Relaxed structures: R-3m Cs2O(0001) on F-43m InP(111)B

4 cells of Cs2O(0001) on 4 of InP(111)B, with [2-1-10] along [10-1]; the film is strained by +0.2% and +0.2% in the plane and −0.1% along its normal. The learned potential PET-MAD placed the film on the substrate, for up to three pairs of terminations. DFT then relaxed up to 6 Å on each side of the interface, with the rest of the substrate held and the rest of the film rigid, and the same atoms of each slab alone.

The interface (24 Cs, 28 In, 12 O and 28 P atoms), relaxed in r2SCAN+rVV10:
92
Lattice="8.3241 0 0 -4.162 7.2089 0 0 0 53.76" pbc="T T F"
In 4.173 2.575 7.1
In -2.222 5.916 7.099
In 2.248 5.921 7.098
P 0.015 0.289 7.216
P -1.818 3.456 7.215
P 1.844 3.461 7.212
P 0.013 7.205 7.284
In 0.009 0.018 9.804
In -2.058 3.595 9.804
In 2.071 3.595 9.801
In 0.01 7.208 9.894
P 2.083 1.206 10.692
P 6.259 1.204 10.692
P 0.007 4.796 10.692
P 4.169 4.805 10.673
In 2.081 1.202 13.232
In 6.243 1.202 13.232
In 0 4.806 13.232
In 4.162 4.806 13.232
P 0 2.403 14.082
P 4.162 2.403 14.082
P -2.081 6.007 14.082
P 2.081 6.007 14.082
In 0 2.403 16.631
In 4.162 2.403 16.631
In -2.081 6.007 16.631
In 2.081 6.007 16.631
P 0 0 17.48
P 4.162 0 17.48
P -2.081 3.604 17.48
P 2.081 3.604 17.48
In 0 0 20.029
In 4.162 0 20.029
In -2.081 3.604 20.029
In 2.081 3.604 20.029
P 2.081 1.202 20.878
P 6.243 1.202 20.878
P 0 4.806 20.878
P 4.162 4.806 20.878
In 2.081 1.202 23.427
In 6.243 1.202 23.427
In 0 4.806 23.427
In 4.162 4.806 23.427
P 0.001 2.399 24.226
P -2.084 6.009 24.223
P 2.085 6.009 24.226
P 4.162 2.403 24.414
In -0.012 2.292 26.747
In -2.185 6.065 26.744
In 2.17 6.071 26.747
In 4.142 2.413 27.034
P -1.984 3.666 27.762
P 1.953 3.677 27.775
P -0.006 7.092 27.761
P 8.321 0 27.856
In -0.024 4.818 29.103
Cs -0.008 2.035 31.004
Cs 4.153 2.408 30.965
Cs -2.422 6.202 31.02
Cs 2.391 6.203 31.006
O -0.018 4.814 31.124
O 6.204 1.232 32.849
O 2.105 1.225 32.858
O 4.143 4.775 32.858
Cs -2.002 3.672 33.896
Cs 1.963 3.667 33.89
Cs -0.005 7.116 33.904
Cs 8.31 0.009 34.258
Cs 2.066 1.212 37.374
Cs 6.228 1.212 37.374
Cs -0.015 4.816 37.374
Cs 4.147 4.816 37.374
O 4.147 0.011 38.89
O 8.309 0.011 38.89
O 2.066 3.615 38.89
O 6.228 3.615 38.89
Cs -0.015 2.413 40.405
Cs 4.147 2.413 40.405
Cs -2.096 6.018 40.405
Cs 2.066 6.018 40.405
Cs 4.146 0.025 43.787
Cs 8.308 0.025 43.787
Cs 2.065 3.63 43.787
Cs 6.227 3.63 43.787
O -0.014 2.414 45.258
O 4.148 2.414 45.258
O -2.095 6.018 45.258
O 2.066 6.018 45.258
Cs 2.067 1.214 46.803
Cs 6.229 1.214 46.803
Cs -0.014 4.818 46.803
Cs 4.148 4.818 46.803

The strained slab of R-3m Cs2O(0001) alone (24 Cs and 12 O atoms), relaxed in r2SCAN+rVV10:
36
Lattice="8.3241 0 0 -4.162 7.2089 0 0 0 28.8" pbc="T T F"
Cs -0.007 2.409 6.503
Cs 4.156 2.408 6.504
Cs -2.087 6.015 6.504
Cs 2.076 6.012 6.503
O 2.072 1.211 8.013
O 6.235 1.21 8.012
O -0.008 4.815 8.011
O 4.155 4.815 8.013
Cs 4.154 0.009 9.514
Cs 8.316 0.01 9.514
Cs 2.073 3.614 9.514
Cs 6.235 3.613 9.514
Cs 2.071 1.21 12.834
Cs 6.233 1.21 12.834
Cs -0.01 4.815 12.834
Cs 4.152 4.815 12.834
O 4.152 0.009 14.349
O 8.314 0.009 14.349
O 2.071 3.613 14.349
O 6.233 3.613 14.349
Cs -0.01 2.412 15.865
Cs 4.152 2.412 15.865
Cs -2.091 6.016 15.865
Cs 2.071 6.016 15.865
Cs -0.011 0.023 19.246
Cs 4.151 0.023 19.246
Cs -2.092 3.628 19.246
Cs 2.07 3.628 19.246
O -0.009 2.412 20.718
O 4.153 2.412 20.718
O -2.09 6.017 20.718
O 2.072 6.017 20.718
Cs 2.072 1.212 22.262
Cs 6.234 1.212 22.262
Cs -0.009 4.816 22.262
Cs 4.153 4.816 22.262

The interface (24 Cs, 28 In, 12 O and 28 P atoms), relaxed in r2SCAN+rVV10:
92
Lattice="8.3241 0 0 -4.162 7.2089 0 0 0 56" pbc="T T F"
P -2.079 6.01 7.05
In -2.077 3.839 8.618
In -3.952 7.098 8.624
In -0.203 7.091 8.625
P 6.247 1.202 9.207
In 2.088 3.614 9.509
P 2.087 1.191 9.799
P -0.014 4.817 9.798
P 4.189 4.822 9.8
In 6.242 1.203 11.988
In 2.081 1.203 12.324
In 0.002 4.806 12.324
In 4.161 4.806 12.325
P 0 2.403 13.084
P 4.162 2.403 13.084
P -2.081 6.007 13.084
P 2.081 6.007 13.084
In 0 2.403 15.633
In 4.162 2.403 15.633
In -2.081 6.007 15.633
In 2.081 6.007 15.633
P 0 0 16.483
P 4.162 0 16.483
P -2.081 3.604 16.483
P 2.081 3.604 16.483
In 0 0 19.031
In 4.162 0 19.031
In -2.081 3.604 19.031
In 2.081 3.604 19.031
P 2.081 1.202 19.881
P 6.243 1.202 19.881
P 0 4.806 19.881
P 4.162 4.806 19.881
In 2.081 1.202 22.43
In 6.243 1.202 22.43
In 0 4.806 22.43
In 4.162 4.806 22.43
P 0 2.403 23.279
P 4.162 2.403 23.279
P -2.081 6.007 23.279
P 2.081 6.007 23.279
In -0.011 2.391 25.832
In 4.154 2.408 25.828
In -2.097 6.016 25.834
In 2.086 6.024 25.833
P 8.321 0.002 26.677
P -2.078 3.612 26.693
P 2.06 3.617 26.683
P -0.005 7.202 26.693
In 8.322 0.001 29.227
In 4.155 0.302 29.226
In 2.369 3.438 29.202
In 5.979 3.46 29.227
P 2.031 1.187 30.287
P 6.287 1.176 30.291
P 4.15 4.856 30.288
Cs -0.017 2.41 33.232
Cs 4.132 2.416 33.222
Cs -2.11 6.024 33.236
Cs 2.06 6.016 33.227
O 6.233 1.206 34.918
O -0.024 4.822 34.902
O 4.137 4.831 34.94
O 2.037 1.203 34.956
Cs 4.152 0.013 36.286
Cs 8.295 0.005 36.315
Cs 2.06 3.617 36.294
Cs 6.235 3.612 36.279
Cs 2.057 1.214 39.528
Cs 6.219 1.214 39.528
Cs -0.024 4.819 39.528
Cs 4.138 4.819 39.528
O 4.138 0.013 41.043
O 8.3 0.013 41.043
O 2.057 3.617 41.043
O 6.219 3.617 41.043
Cs -0.024 2.416 42.559
Cs 4.138 2.416 42.559
Cs -2.105 6.02 42.559
Cs 2.057 6.02 42.559
Cs 4.137 0.028 45.94
Cs 8.299 0.028 45.94
Cs 2.056 3.632 45.94
Cs 6.218 3.632 45.94
O -0.024 2.416 47.412
O 4.138 2.416 47.412
O -2.105 6.021 47.412
O 2.057 6.021 47.412
Cs 2.058 1.216 48.957
Cs 6.22 1.216 48.957
Cs -0.023 4.821 48.957
Cs 4.139 4.821 48.957
